Relaxed structures from a DFT study of a Si vacancy near the interface of pseudomorphic Si0.75Ge0.25 on Si(001)

They can include metastable forms and reference structures, such as a clean host or a free molecule. Learned potentials proposed many of the starting structures, and made any amorphous part.

A periodic cell (Ge30Si209, charge -1, net moment 1 μB), relaxed in r2SCAN:
239
Lattice="12.174 0 0 0 12.174 0 0 0 32.9198" pbc="T T T"
Si 7.917 0.593 0.685
Si 11.564 1.848 0.69
Si 3.041 3.027 0.71
Si 6.684 4.281 0.686
Ge 10.345 5.469 0.709
Si 1.83 6.679 0.706
Si 5.471 7.919 0.703
Ge 9.12 9.127 0.706
Ge 0.628 10.304 0.688
Si 4.271 11.559 0.714
Ge 0.018 0.022 2.09
Si 3.666 1.213 2.085
Ge 7.316 2.44 2.085
Si 10.973 3.63 2.107
Si 2.413 4.848 2.064
Si 6.113 6.106 2.058
Si 9.756 7.306 2.119
Si 1.235 8.478 2.11
Si 4.864 9.735 2.09
Si 8.478 10.973 2.088
Ge 4.256 5.498 3.445
Si 7.918 6.713 3.445
Si 1.869 0.611 3.475
Si 5.477 1.799 3.469
Si 9.168 3.031 3.484
Si 0.608 4.276 3.466
Si 11.585 7.897 3.482
Si 3.046 9.137 3.473
Si 6.677 10.354 3.469
Ge 10.311 11.569 3.503
Si 7.307 8.523 4.805
Si 10.982 9.714 4.841
Si 2.476 10.978 4.837
Si 6.099 0.007 4.853
Si 9.729 1.248 4.905
Ge 1.219 2.439 4.88
Ge 4.88 3.631 4.888
Ge 8.542 4.883 4.865
Si 0.013 6.082 4.866
Si 3.623 7.323 4.852
Si 7.898 0.65 6.242
Si 1.832 6.692 6.238
Ge 5.491 7.893 6.221
Ge 9.146 9.093 6.224
Ge 0.629 10.377 6.239
Si 4.272 11.623 6.218
Si 11.543 1.835 6.287
Si 3.041 3.057 6.298
Si 6.718 4.261 6.28
Si 10.391 5.475 6.268
Si 3.67 1.236 7.641
Si 7.317 2.451 7.645
Si 2.441 4.888 7.64
Si 6.095 6.064 7.646
Si 9.736 7.261 7.64
Si 1.222 8.51 7.601
Ge 4.898 9.796 7.621
Ge 8.556 10.992 7.643
Si 0.014 0.041 7.664
Si 10.969 3.663 7.66
Si 1.847 0.647 9.016
Si 5.489 1.868 9.008
Si 9.138 3.049 9.027
Si 0.628 4.282 9.024
Si 4.273 5.46 9.009
Si 7.918 6.664 9.003
Ge 11.569 7.933 9.025
Ge 3.02 9.159 9.021
Si 6.727 10.369 9.029
Si 10.394 11.6 9.058
Ge 6.136 0.042 10.408
Si 9.758 1.244 10.412
Si 1.27 2.474 10.39
Si 4.877 3.665 10.409
Si 8.5 4.863 10.391
Si 0.045 6.095 10.409
Ge 3.675 7.286 10.431
Ge 7.334 8.519 10.41
Si 10.972 9.781 10.44
Si 2.397 11.003 10.399
Si 7.972 0.647 11.822
Ge 11.618 1.842 11.802
Si 3.058 3.081 11.796
Si 6.692 4.28 11.787
Ge 10.343 5.532 11.766
Si 1.826 6.699 11.821
Si 5.511 7.894 11.824
Si 9.16 9.179 11.815
Si 0.627 10.365 11.8
Ge 4.238 11.596 11.794
Si 3.628 1.262 13.179
Si 7.33 2.475 13.156
Ge 10.998 3.72 13.245
Si 2.468 4.899 13.19
Si 6.103 6.089 13.198
Si 9.731 7.357 13.18
Si 1.264 8.55 13.161
Ge 4.893 9.73 13.218
Si 8.552 10.989 13.193
Si 0.034 12.16 13.198
Si 1.849 0.6 14.558
Ge 5.489 1.836 14.566
Si 9.107 3.104 14.555
Si 0.691 4.351 14.617
Si 4.269 5.516 14.582
Si 7.929 6.723 14.55
Ge 11.589 7.973 14.56
Si 3.036 9.132 14.6
Si 6.748 10.374 14.584
Si 10.384 11.573 14.559
Ge 9.713 1.246 15.917
Ge 1.246 2.457 15.945
Si 4.89 3.7 15.947
Si 8.546 4.917 15.932
Si 7.34 8.538 15.929
Si 3.683 7.339 15.983
Si 10.991 9.792 15.976
Si 2.448 10.97 15.953
Si 6.07 12.144 15.972
Ge 0.116 6.197 16.078
Si 7.883 0.599 17.315
Si 11.541 1.884 17.307
Si 3.089 3.088 17.329
Si 6.726 4.288 17.295
Si 10.361 5.515 17.323
Si 5.523 7.956 17.312
Si 9.158 9.149 17.293
Si 0.643 10.392 17.359
Si 4.264 11.49 17.358
Si 1.959 6.922 17.546
Si 12.134 0.062 18.633
Si 3.65 1.206 18.646
Si 7.299 2.442 18.651
Si 10.955 3.688 18.674
Si 2.483 4.924 18.698
Si 6.117 6.103 18.653
Si 9.79 7.347 18.67
Si 8.503 10.946 18.659
Si 4.753 9.623 18.776
Si 1.426 8.871 19.031
Si 1.801 0.582 19.983
Si 5.475 1.806 20.007
Si 9.126 3.043 20.014
Si 0.629 4.277 20.014
Si 7.947 6.71 20.015
Si 11.627 7.971 20.037
Si 6.662 10.298 19.977
Si 10.333 11.56 20.007
Si 4.309 5.506 20.057
Si 2.258 10.668 21.014
Si 3.665 7.455 21.195
Si 6.051 12.116 21.331
Si 9.71 1.203 21.363
Si 1.21 2.418 21.354
Si 4.882 3.635 21.364
Si 8.528 4.87 21.369
Si 0.027 6.108 21.374
Si 7.285 8.509 21.376
Si 10.893 9.734 21.395
Si 4.133 11.384 22.506
Si 1.909 6.721 22.643
Si 7.873 0.572 22.709
Si 11.55 1.811 22.71
Si 3.041 3.016 22.704
Si 6.702 4.239 22.725
Si 10.364 5.474 22.716
Si 5.44 7.862 22.679
Si 9.088 9.112 22.743
Si 0.593 10.319 22.668
Si 3.607 1.095 23.953
Si 2.439 4.871 24.039
Si 1.218 8.497 24.038
Si 4.839 9.701 24.015
Si 12.172 12.148 24.048
Si 7.293 2.401 24.071
Si 10.952 3.639 24.075
Si 6.08 6.067 24.067
Si 9.734 7.287 24.084
Si 8.496 10.942 24.088
Si 1.821 0.579 25.406
Si 5.432 1.751 25.364
Si 9.123 3.017 25.431
Si 0.617 4.252 25.416
Si 4.254 5.452 25.42
Si 7.904 6.67 25.433
Si 11.574 7.895 25.422
Si 3.033 9.11 25.41
Si 6.652 10.328 25.41
Si 10.345 11.543 25.422
Si 4.848 3.597 26.748
Si 9.742 1.195 26.792
Si 1.222 2.417 26.772
Si 8.512 4.842 26.793
Si 12.171 6.069 26.789
Si 3.644 7.285 26.777
Si 7.287 8.505 26.777
Si 10.956 9.719 26.786
Si 2.429 10.935 26.78
Si 6.065 12.149 26.78
Si 7.9 0.588 28.14
Si 11.572 1.812 28.148
Si 3.041 3.022 28.145
Si 6.673 4.218 28.13
Si 1.824 6.682 28.15
Si 5.468 7.891 28.143
Si 9.119 9.117 28.141
Si 0.608 10.333 28.149
Si 10.342 5.455 28.15
Si 4.247 11.548 28.153
Si 3.648 1.204 29.52
Si 7.295 2.411 29.513
Si 10.96 3.636 29.52
Si 2.437 4.855 29.509
Si 6.069 6.055 29.497
Si 9.727 7.287 29.504
Si 1.219 8.51 29.515
Si 4.868 9.718 29.508
Si 8.516 10.944 29.511
Si 0.006 12.162 29.513
Si 1.826 0.598 30.887
Si 5.473 1.813 30.89
Si 9.123 3.025 30.875
Si 0.617 4.252 30.88
Si 4.254 5.465 30.885
Si 7.895 6.676 30.861
Si 11.558 7.897 30.864
Si 3.051 9.114 30.88
Si 6.688 10.336 30.875
Si 10.348 11.562 30.87
Si 8.497 4.855 32.227
Si 0.02 6.088 32.236
Si 7.274 8.5 32.228
Si 10.953 9.727 32.212
Si 2.474 10.951 32.236
Si 9.743 1.208 32.251
Si 1.222 2.429 32.251
Si 4.86 3.643 32.257
Si 3.651 7.293 32.259
Si 6.088 12.159 32.252

A periodic cell (Ge30Si209, charge -1, net moment 1 μB), relaxed in r2SCAN:
239
Lattice="12.174 0 0 0 12.174 0 0 0 32.9198" pbc="T T T"
Si 7.915 0.594 0.685
Si 11.565 1.849 0.69
Si 3.04 3.027 0.708
Si 6.682 4.282 0.687
Ge 10.343 5.47 0.711
Si 1.829 6.679 0.706
Si 5.47 7.92 0.703
Ge 9.12 9.129 0.71
Ge 0.628 10.305 0.69
Si 4.27 11.56 0.713
Ge 0.012 0.023 2.091
Si 3.659 1.213 2.084
Ge 7.311 2.441 2.085
Si 10.969 3.63 2.107
Si 2.408 4.848 2.063
Si 6.108 6.106 2.058
Si 9.751 7.307 2.122
Si 1.231 8.478 2.11
Si 4.858 9.736 2.09
Si 8.473 10.976 2.09
Ge 4.248 5.501 3.445
Si 7.91 6.716 3.446
Si 1.86 0.616 3.476
Si 5.468 1.802 3.469
Si 9.161 3.034 3.484
Si 0.601 4.28 3.466
Si 11.579 7.901 3.484
Si 3.038 9.141 3.473
Si 6.669 10.358 3.47
Ge 10.304 11.573 3.505
Si 7.297 8.526 4.806
Si 10.972 9.719 4.843
Si 2.464 10.982 4.838
Si 6.086 0.011 4.854
Si 9.717 1.252 4.908
Ge 1.205 2.443 4.882
Ge 4.868 3.633 4.888
Ge 8.531 4.885 4.866
Si 0.003 6.085 4.867
Si 3.612 7.326 4.851
Si 7.883 0.655 6.244
Si 1.819 6.698 6.238
Ge 5.478 7.897 6.22
Ge 9.134 9.1 6.226
Ge 0.616 10.385 6.242
Si 4.257 11.629 6.22
Si 11.527 1.843 6.291
Si 3.026 3.063 6.297
Si 6.703 4.266 6.279
Si 10.379 5.481 6.268
Si 3.649 1.244 7.641
Si 7.296 2.456 7.646
Si 2.424 4.894 7.64
Si 6.077 6.068 7.645
Si 9.721 7.266 7.641
Si 1.207 8.516 7.602
Ge 4.879 9.8 7.619
Ge 8.54 10.998 7.645
Si 12.171 0.05 7.668
Si 10.949 3.671 7.665
Si 1.828 0.659 9.022
Si 5.464 1.88 9.009
Si 9.112 3.06 9.031
Si 0.609 4.291 9.025
Si 4.254 5.469 9.01
Si 7.9 6.669 9
Ge 11.553 7.94 9.026
Ge 3.001 9.165 9.023
Si 6.705 10.373 9.026
Si 10.376 11.611 9.061
Ge 6.106 0.047 10.398
Si 9.736 1.257 10.415
Si 1.249 2.489 10.398
Si 4.852 3.676 10.415
Si 8.467 4.873 10.399
Si 0.024 6.102 10.412
Ge 3.65 7.291 10.434
Ge 7.31 8.522 10.405
Si 10.953 9.789 10.439
Si 2.373 11.01 10.4
Si 7.938 0.66 11.806
Ge 11.594 1.863 11.81
Si 3.031 3.107 11.809
Si 6.654 4.303 11.804
Ge 10.318 5.534 11.762
Si 1.801 6.708 11.829
Si 5.487 7.899 11.822
Si 9.136 9.181 11.804
Si 0.606 10.37 11.803
Ge 4.212 11.604 11.794
Si 7.308 2.486 13.147
Si 3.605 1.277 13.171
Si 2.434 4.921 13.22
Si 6.039 6.108 13.23
Si 9.704 7.357 13.167
Si 1.23 8.555 13.171
Ge 4.861 9.73 13.213
Si 8.517 10.999 13.165
Si 0.008 12.171 13.194
Ge 10.982 3.743 13.264
Si 1.822 0.626 14.549
Si 7.903 6.718 14.534
Si 10.342 11.58 14.529
Ge 5.461 1.874 14.553
Si 9.086 3.098 14.551
Ge 11.556 7.944 14.56
Si 3.014 9.123 14.605
Si 6.723 10.38 14.562
Si 0.658 4.403 14.66
Si 4.189 5.584 14.653
Si 6.073 0.005 15.93
Ge 9.713 1.241 15.915
Ge 1.225 2.479 15.945
Si 4.847 3.732 15.949
Si 8.509 4.904 15.915
Si 7.324 8.538 15.899
Si 10.937 9.788 15.927
Si 2.422 10.975 15.92
Si 3.517 7.388 16.122
Ge 0.124 6.255 16.175
Si 7.879 0.599 17.304
Si 11.555 1.833 17.313
Si 3.039 3.172 17.337
Si 6.695 4.292 17.287
Si 10.323 5.477 17.292
Si 5.502 7.946 17.254
Si 9.135 9.116 17.283
Si 0.601 10.343 17.251
Si 4.245 11.587 17.283
Si 1.754 7.255 17.927
Si 3.641 1.269 18.636
Si 7.296 2.444 18.639
Si 6.075 6.109 18.644
Si 4.893 9.745 18.633
Si 8.525 10.941 18.637
Si 0.003 12.147 18.624
Si 10.949 3.657 18.66
Si 2.397 5.03 18.713
Si 9.735 7.286 18.66
Si 11.752 7.809 19.737
Si 2.994 8.877 19.706
Si 1.836 0.554 19.975
Si 5.483 1.804 20
Si 9.131 3.014 20.004
Si 0.614 4.229 20.023
Si 4.286 5.444 20.035
Si 7.906 6.68 20
Si 6.711 10.327 19.998
Si 10.369 11.513 19.985
Si 11.042 9.605 21.209
Si 2.416 10.767 21.169
Si 9.743 1.169 21.345
Si 1.223 2.376 21.346
Si 12.162 6.082 21.317
Si 3.674 7.29 21.33
Si 6.089 12.14 21.347
Si 4.886 3.612 21.371
Si 8.523 4.847 21.357
Si 7.312 8.498 21.358
Si 9.196 9.082 22.641
Si 0.624 10.279 22.63
Si 4.22 11.463 22.611
Si 7.918 0.569 22.708
Si 11.567 1.785 22.706
Si 3.043 3.002 22.706
Si 6.709 4.227 22.724
Si 10.36 5.455 22.702
Si 1.831 6.666 22.674
Si 5.485 7.889 22.712
Si 3.641 1.134 24.012
Si 1.226 8.486 24.043
Si 8.557 10.902 24.032
Si 0.015 12.109 24.024
Si 7.316 2.394 24.073
Si 10.961 3.621 24.06
Si 2.434 4.843 24.051
Si 6.091 6.06 24.07
Si 9.748 7.277 24.058
Si 4.871 9.712 24.054
Si 1.826 0.564 25.403
Si 5.468 1.766 25.394
Si 9.14 3.01 25.43
Si 0.613 4.234 25.421
Si 4.259 5.446 25.42
Si 7.922 6.671 25.424
Si 11.576 7.886 25.417
Si 3.045 9.101 25.415
Si 6.714 10.314 25.4
Si 10.366 11.526 25.409
Si 9.755 1.181 26.782
Si 1.224 2.4 26.772
Si 4.866 3.605 26.764
Si 8.526 4.841 26.786
Si 0.003 6.061 26.786
Si 3.653 7.277 26.781
Si 7.308 8.496 26.782
Si 10.965 9.709 26.786
Si 2.439 10.927 26.782
Si 6.1 12.137 26.773
Si 7.919 0.583 28.142
Si 11.576 1.803 28.149
Si 3.047 3.015 28.142
Si 6.69 4.226 28.137
Si 1.829 6.675 28.149
Si 5.479 7.887 28.142
Si 9.133 9.111 28.148
Si 0.615 10.326 28.15
Si 4.268 11.539 28.142
Si 10.349 5.453 28.151
Si 3.66 1.196 29.512
Si 7.305 2.409 29.51
Si 10.963 3.631 29.518
Si 2.44 4.848 29.507
Si 6.079 6.057 29.503
Si 9.736 7.282 29.509
Si 1.224 8.503 29.515
Si 4.875 9.713 29.506
Si 8.525 10.939 29.515
Si 0.011 12.154 29.514
Si 1.834 0.594 30.881
Si 5.479 1.812 30.886
Si 9.128 3.025 30.877
Si 0.619 4.249 30.878
Si 4.257 5.463 30.883
Si 7.901 6.678 30.867
Si 11.564 7.894 30.868
Si 3.055 9.111 30.878
Si 6.693 10.335 30.876
Si 10.354 11.559 30.874
Si 1.224 2.425 32.247
Si 8.498 4.854 32.229
Si 0.021 6.084 32.238
Si 7.276 8.501 32.233
Si 10.954 9.724 32.215
Si 2.475 10.948 32.235
Si 9.745 1.207 32.252
Si 4.861 3.641 32.254
Si 3.652 7.291 32.258
Si 6.089 12.159 32.251

A periodic cell (Ge30Si209), relaxed in r2SCAN:
239
Lattice="12.174 0 0 0 12.174 0 0 0 32.9198" pbc="T T T"
Si 7.915 0.6 0.686
Si 11.565 1.853 0.689
Si 3.037 3.033 0.707
Si 6.68 4.286 0.688
Ge 10.344 5.473 0.713
Si 1.829 6.684 0.707
Si 5.47 7.925 0.706
Ge 9.121 9.135 0.713
Ge 0.629 10.31 0.69
Si 4.269 11.567 0.714
Ge 0.013 0.026 2.091
Si 3.658 1.217 2.084
Ge 7.31 2.443 2.087
Si 10.97 3.631 2.109
Si 2.407 4.85 2.065
Si 6.106 6.108 2.059
Si 9.751 7.308 2.122
Si 1.23 8.481 2.111
Si 4.857 9.74 2.09
Si 8.473 10.979 2.091
Ge 4.249 5.496 3.446
Si 7.911 6.71 3.446
Si 1.862 0.612 3.477
Si 5.469 1.799 3.47
Si 9.163 3.03 3.485
Si 0.604 4.274 3.469
Si 11.58 7.895 3.483
Si 3.04 9.137 3.473
Si 6.671 10.355 3.469
Ge 10.306 11.57 3.504
Si 7.296 8.518 4.802
Si 10.973 9.712 4.84
Si 2.467 10.976 4.837
Si 6.089 0.006 4.853
Si 9.72 1.245 4.907
Ge 1.21 2.436 4.886
Ge 4.869 3.627 4.89
Ge 8.531 4.877 4.867
Si 0.003 6.077 4.868
Si 3.612 7.319 4.851
Si 7.888 0.643 6.243
Si 1.822 6.683 6.239
Ge 5.48 7.885 6.219
Ge 9.135 9.084 6.218
Ge 0.62 10.371 6.238
Si 4.262 11.617 6.219
Si 11.531 1.83 6.292
Si 3.033 3.048 6.304
Si 6.706 4.253 6.282
Si 10.38 5.466 6.269
Si 3.662 1.225 7.648
Si 7.302 2.441 7.649
Si 2.426 4.878 7.644
Si 6.079 6.056 7.645
Si 9.72 7.253 7.637
Si 1.209 8.501 7.599
Ge 4.883 9.786 7.618
Ge 8.54 10.978 7.636
Si 0.002 0.031 7.664
Si 10.95 3.655 7.667
Si 1.836 0.633 9.018
Si 5.483 1.848 9.021
Si 9.116 3.041 9.037
Si 0.609 4.269 9.028
Si 4.258 5.447 9.01
Si 7.902 6.656 9
Ge 11.555 7.919 9.02
Ge 3.006 9.145 9.018
Si 6.712 10.352 9.026
Si 10.379 11.58 9.047
Ge 6.129 0.012 10.42
Si 9.734 1.216 10.399
Si 1.252 2.457 10.393
Si 4.863 3.65 10.411
Si 8.47 4.862 10.399
Si 0.023 6.083 10.41
Ge 3.654 7.272 10.431
Ge 7.313 8.505 10.411
Si 10.956 9.764 10.434
Si 2.381 10.985 10.399
Si 7.973 0.611 11.834
Ge 11.591 1.799 11.784
Si 3.043 3.066 11.795
Si 6.66 4.281 11.803
Ge 10.319 5.522 11.768
Si 1.804 6.685 11.82
Si 5.488 7.878 11.825
Si 9.145 9.161 11.809
Si 0.611 10.34 11.796
Ge 4.221 11.569 11.799
Si 7.32 2.456 13.133
Si 3.615 1.243 13.171
Ge 10.954 3.671 13.206
Si 2.44 4.883 13.188
Si 6.037 6.087 13.231
Si 9.699 7.348 13.184
Si 1.237 8.529 13.167
Ge 4.873 9.702 13.229
Si 8.579 10.954 13.221
Si 0.018 12.128 13.198
Si 1.83 0.58 14.543
Ge 5.477 1.856 14.533
Si 9.089 3.055 14.543
Si 7.89 6.705 14.548
Si 0.647 4.27 14.555
Si 4.176 5.544 14.642
Ge 11.561 7.948 14.569
Si 3.004 9.111 14.616
Si 6.742 10.36 14.571
Si 10.43 11.504 14.62
Si 6.116 0.01 15.914
Ge 9.74 1.21 15.92
Ge 1.228 2.423 15.926
Si 4.846 3.699 15.936
Si 8.475 4.862 15.898
Si 7.311 8.525 15.927
Si 2.453 10.968 15.944
Ge 12.169 6.065 15.985
Si 3.483 7.353 16.105
Si 11.098 9.726 16.096
Si 7.901 0.597 17.307
Si 11.571 1.818 17.313
Si 3.055 3.076 17.303
Si 6.673 4.276 17.285
Si 10.278 5.416 17.274
Si 5.451 7.942 17.285
Si 9.159 9.107 17.297
Si 4.294 11.608 17.253
Si 0.85 10.283 17.521
Si 1.579 6.816 17.617
Si 3.66 1.24 18.644
Si 7.297 2.442 18.638
Si 6.075 6.109 18.637
Si 9.76 7.257 18.627
Si 4.857 9.786 18.621
Si 8.529 10.938 18.644
Si 10.945 3.631 18.662
Si 2.394 4.879 18.677
Si 0.041 12.172 18.659
Si 11.795 7.739 19.722
Si 2.854 9.275 19.742
Si 1.836 0.65 20.02
Si 5.478 1.847 20.006
Si 9.124 3.014 20.009
Si 0.6 4.214 20.033
Si 4.237 5.51 19.995
Si 7.918 6.684 19.995
Si 6.692 10.356 19.999
Si 10.381 11.525 19.985
Si 3.533 7.41 21.196
Si 11.093 9.617 21.176
Si 12.171 6.064 21.328
Si 7.305 8.518 21.335
Si 2.439 10.97 21.317
Si 6.095 0.011 21.354
Si 9.752 1.179 21.353
Si 1.217 2.427 21.396
Si 4.858 3.679 21.357
Si 8.513 4.854 21.354
Si 5.411 7.944 22.623
Si 9.21 9.091 22.611
Si 7.925 0.597 22.713
Si 11.559 1.807 22.725
Si 3.047 3.056 22.726
Si 6.686 4.261 22.715
Si 10.341 5.471 22.698
Si 1.821 6.712 22.669
Si 0.616 10.326 22.662
Si 4.267 11.566 22.695
Si 6.046 6.114 24.021
Si 9.744 7.302 24.048
Si 4.867 9.737 24.048
Si 8.568 10.918 24.017
Si 3.651 1.214 24.064
Si 7.306 2.429 24.069
Si 10.956 3.649 24.067
Si 2.436 4.895 24.057
Si 1.218 8.521 24.052
Si 12.171 12.142 24.054
Si 1.823 0.597 25.417
Si 5.481 1.816 25.426
Si 9.128 3.044 25.43
Si 0.61 4.27 25.419
Si 4.258 5.486 25.422
Si 7.892 6.709 25.391
Si 11.566 7.912 25.419
Si 3.043 9.13 25.418
Si 6.721 10.326 25.389
Si 10.351 11.551 25.424
Si 9.741 1.212 26.786
Si 1.218 2.434 26.776
Si 4.869 3.65 26.779
Si 8.505 4.879 26.77
Si 12.169 6.089 26.789
Si 3.651 7.308 26.787
Si 7.306 8.518 26.781
Si 10.958 9.732 26.792
Si 2.439 10.953 26.786
Si 6.103 12.155 26.768
Si 7.913 0.602 28.147
Si 11.568 1.828 28.148
Si 3.045 3.042 28.144
Si 6.69 4.259 28.147
Si 10.334 5.479 28.142
Si 5.479 7.911 28.146
Si 4.271 11.558 28.142
Si 1.825 6.698 28.151
Si 9.13 9.128 28.152
Si 0.613 10.346 28.151
Si 0.007 0.001 29.512
Si 3.66 1.216 29.509
Si 7.299 2.43 29.512
Si 10.95 3.654 29.514
Si 2.435 4.87 29.51
Si 6.078 6.083 29.513
Si 9.731 7.299 29.514
Si 1.221 8.523 29.518
Si 4.875 9.734 29.51
Si 8.522 10.956 29.518
Si 1.833 0.608 30.878
Si 5.476 1.827 30.887
Si 9.124 3.037 30.878
Si 0.611 4.264 30.875
Si 4.254 5.478 30.886
Si 7.901 6.694 30.875
Si 11.563 7.907 30.869
Si 3.055 9.125 30.88
Si 6.693 10.349 30.88
Si 10.354 11.572 30.875
Si 1.22 2.437 32.243
Si 8.495 4.864 32.232
Si 0.018 6.095 32.239
Si 7.276 8.514 32.238
Si 10.954 9.735 32.216
Si 2.474 10.961 32.235
Si 9.742 1.218 32.252
Si 4.857 3.653 32.256
Si 3.65 7.303 32.261
Si 6.087 12.172 32.252

A periodic cell (Ge30Si209), relaxed in r2SCAN:
239
Lattice="12.174 0 0 0 12.174 0 0 0 32.9198" pbc="T T T"
Si 7.913 0.598 0.685
Si 11.561 1.853 0.69
Si 3.038 3.032 0.708
Si 6.68 4.287 0.687
Ge 10.341 5.474 0.712
Si 1.829 6.684 0.706
Si 5.471 7.926 0.702
Ge 9.119 9.133 0.709
Ge 0.627 10.309 0.688
Si 4.27 11.565 0.712
Ge 0.011 0.026 2.09
Si 3.66 1.216 2.083
Ge 7.309 2.443 2.085
Si 10.967 3.633 2.107
Si 2.408 4.851 2.064
Si 6.108 6.11 2.058
Si 9.749 7.309 2.121
Si 1.23 8.481 2.11
Si 4.858 9.739 2.089
Si 8.471 10.977 2.09
Ge 4.251 5.498 3.445
Si 7.912 6.713 3.448
Si 1.863 0.611 3.473
Si 5.47 1.798 3.469
Si 9.161 3.031 3.484
Si 0.602 4.277 3.465
Si 11.579 7.897 3.482
Si 3.04 9.136 3.473
Si 6.67 10.353 3.471
Ge 10.305 11.569 3.503
Si 7.296 8.519 4.809
Si 10.972 9.713 4.841
Si 2.467 10.976 4.836
Si 6.089 0.005 4.853
Si 9.719 1.246 4.905
Ge 1.21 2.437 4.878
Ge 4.872 3.628 4.888
Ge 8.532 4.88 4.867
Si 0.004 6.079 4.866
Si 3.614 7.32 4.852
Si 7.887 0.644 6.244
Si 1.823 6.685 6.238
Ge 5.48 7.882 6.226
Ge 9.136 9.09 6.226
Ge 0.619 10.371 6.237
Si 4.262 11.616 6.218
Si 11.534 1.831 6.284
Si 3.031 3.05 6.296
Si 6.708 4.255 6.282
Si 10.382 5.47 6.268
Si 3.655 1.228 7.639
Si 7.304 2.443 7.647
Si 2.429 4.878 7.64
Si 9.722 7.255 7.641
Si 1.21 8.502 7.598
Ge 4.885 9.787 7.621
Ge 8.543 10.988 7.646
Si 0.001 0.035 7.66
Si 10.96 3.656 7.658
Si 6.079 6.05 7.654
Si 1.831 0.636 9.014
Si 5.472 1.857 9.008
Si 9.13 3.038 9.024
Si 0.617 4.27 9.023
Si 4.255 5.438 9.019
Si 7.905 6.654 9.004
Ge 11.558 7.921 9.023
Ge 3.006 9.146 9.02
Si 6.712 10.358 9.031
Si 10.385 11.593 9.058
Ge 6.114 0.03 10.406
Si 9.75 1.236 10.415
Si 1.254 2.459 10.393
Si 4.851 3.636 10.425
Si 8.49 4.85 10.386
Si 0.033 6.082 10.406
Ge 3.656 7.271 10.43
Ge 7.316 8.507 10.413
Si 10.959 9.769 10.435
Si 2.374 10.989 10.395
Si 7.956 0.636 11.808
Ge 11.61 1.834 11.814
Si 3.028 3.039 11.822
Si 6.681 4.262 11.776
Ge 10.335 5.515 11.762
Si 1.81 6.681 11.823
Si 5.488 7.881 11.824
Si 9.15 9.162 11.809
Si 0.609 10.347 11.8
Ge 4.21 11.582 11.789
Si 7.323 2.46 13.145
Si 3.581 1.204 13.219
Si 2.449 4.878 13.194
Si 6.093 6.07 13.183
Si 9.73 7.338 13.172
Si 1.239 8.53 13.165
Ge 4.85 9.719 13.213
Si 8.527 10.975 13.172
Si 0.01 12.137 13.203
Ge 10.995 3.719 13.261
Ge 5.474 1.825 14.54
Si 7.924 6.701 14.524
Si 6.715 10.366 14.548
Si 10.346 11.568 14.545
Si 1.793 0.511 14.625
Si 9.098 3.09 14.553
Si 0.689 4.354 14.649
Si 4.265 5.482 14.565
Ge 11.573 7.955 14.575
Si 3.002 9.103 14.614
Ge 9.7 1.231 15.919
Ge 1.23 2.426 15.948
Si 4.891 3.68 15.932
Si 8.547 4.909 15.92
Si 7.321 8.527 15.867
Si 6.053 12.142 15.932
Si 3.673 7.299 15.963
Si 10.929 9.784 15.964
Ge 0.15 6.228 16.14
Si 2.323 10.828 16.073
Si 5.537 7.913 17.238
Si 7.856 0.595 17.303
Si 11.54 1.835 17.314
Si 3.092 3.059 17.304
Si 6.724 4.28 17.28
Si 10.363 5.505 17.314
Si 9.09 9.142 17.255
Si 4.22 11.524 17.288
Si 0.458 10.17 17.527
Si 2.043 6.958 17.638
Si 3.649 1.201 18.644
Si 7.297 2.441 18.643
Si 6.113 6.097 18.635
Si 9.74 7.351 18.627
Si 4.861 9.686 18.614
Si 8.484 10.948 18.643
Si 10.957 3.669 18.663
Si 2.495 4.888 18.672
Si 12.121 12.164 18.656
Si 2.943 8.833 19.692
Si 11.643 8.145 19.754
Si 1.806 0.574 19.978
Si 5.48 1.801 20
Si 9.122 3.057 20.003
Si 0.633 4.288 19.987
Si 4.326 5.427 20.031
Si 7.928 6.715 20.002
Si 6.666 10.321 20.001
Si 10.291 11.602 20.017
Si 0.047 6.233 21.197
Si 2.38 10.775 21.161
Si 1.218 2.427 21.341
Si 3.668 7.274 21.313
Si 10.937 9.757 21.317
Si 9.705 1.242 21.373
Si 4.904 3.61 21.379
Si 8.533 4.89 21.351
Si 7.299 8.519 21.361
Si 6.07 12.144 21.35
Si 10.398 5.548 22.626
Si 4.196 11.475 22.608
Si 7.888 0.601 22.722
Si 11.563 1.833 22.702
Si 3.042 3.027 22.704
Si 6.719 4.254 22.725
Si 1.829 6.704 22.667
Si 5.471 7.909 22.7
Si 9.128 9.128 22.702
Si 0.607 10.331 22.658
Si 3.626 1.156 24.011
Si 10.975 3.696 24.021
Si 2.424 4.87 24.043
Si 1.216 8.52 24.045
Si 0.009 12.164 24.039
Si 7.305 2.427 24.082
Si 6.081 6.082 24.063
Si 9.749 7.307 24.053
Si 4.854 9.73 24.051
Si 8.523 10.953 24.068
Si 1.821 0.598 25.416
Si 5.454 1.793 25.396
Si 9.149 3.059 25.404
Si 0.609 4.267 25.419
Si 4.248 5.474 25.414
Si 7.917 6.692 25.415
Si 11.571 7.913 25.421
Si 3.034 9.126 25.419
Si 6.686 10.342 25.415
Si 10.36 11.56 25.415
Si 9.756 1.225 26.771
Si 1.217 2.433 26.777
Si 4.851 3.631 26.762
Si 8.519 4.865 26.782
Si 12.172 6.088 26.788
Si 3.646 7.3 26.781
Si 7.304 8.517 26.778
Si 10.96 9.738 26.787
Si 2.432 10.952 26.785
Si 6.081 12.167 26.781
Si 7.916 0.613 28.131
Si 3.039 3.04 28.146
Si 6.682 4.245 28.131
Si 10.343 5.474 28.148
Si 5.476 7.905 28.139
Si 9.129 9.132 28.145
Si 11.571 1.828 28.151
Si 1.825 6.696 28.152
Si 0.611 10.346 28.152
Si 4.257 11.561 28.151
Si 0.006 0 29.514
Si 3.65 1.217 29.516
Si 7.298 2.428 29.507
Si 10.956 3.652 29.52
Si 2.434 4.869 29.512
Si 6.075 6.073 29.501
Si 9.731 7.301 29.508
Si 1.22 8.522 29.517
Si 4.872 9.73 29.505
Si 8.522 10.963 29.506
Si 1.828 0.608 30.884
Si 5.475 1.825 30.885
Si 9.122 3.038 30.876
Si 0.614 4.263 30.881
Si 4.255 5.476 30.884
Si 7.898 6.691 30.865
Si 11.561 7.907 30.868
Si 3.054 9.123 30.879
Si 6.692 10.35 30.871
Si 10.35 11.573 30.872
Si 1.219 2.436 32.249
Si 8.494 4.865 32.229
Si 0.017 6.096 32.24
Si 7.274 8.513 32.229
Si 10.951 9.735 32.214
Si 2.473 10.959 32.235
Si 6.086 12.169 32.249
Si 9.74 1.217 32.251
Si 4.858 3.652 32.255
Si 3.65 7.302 32.259
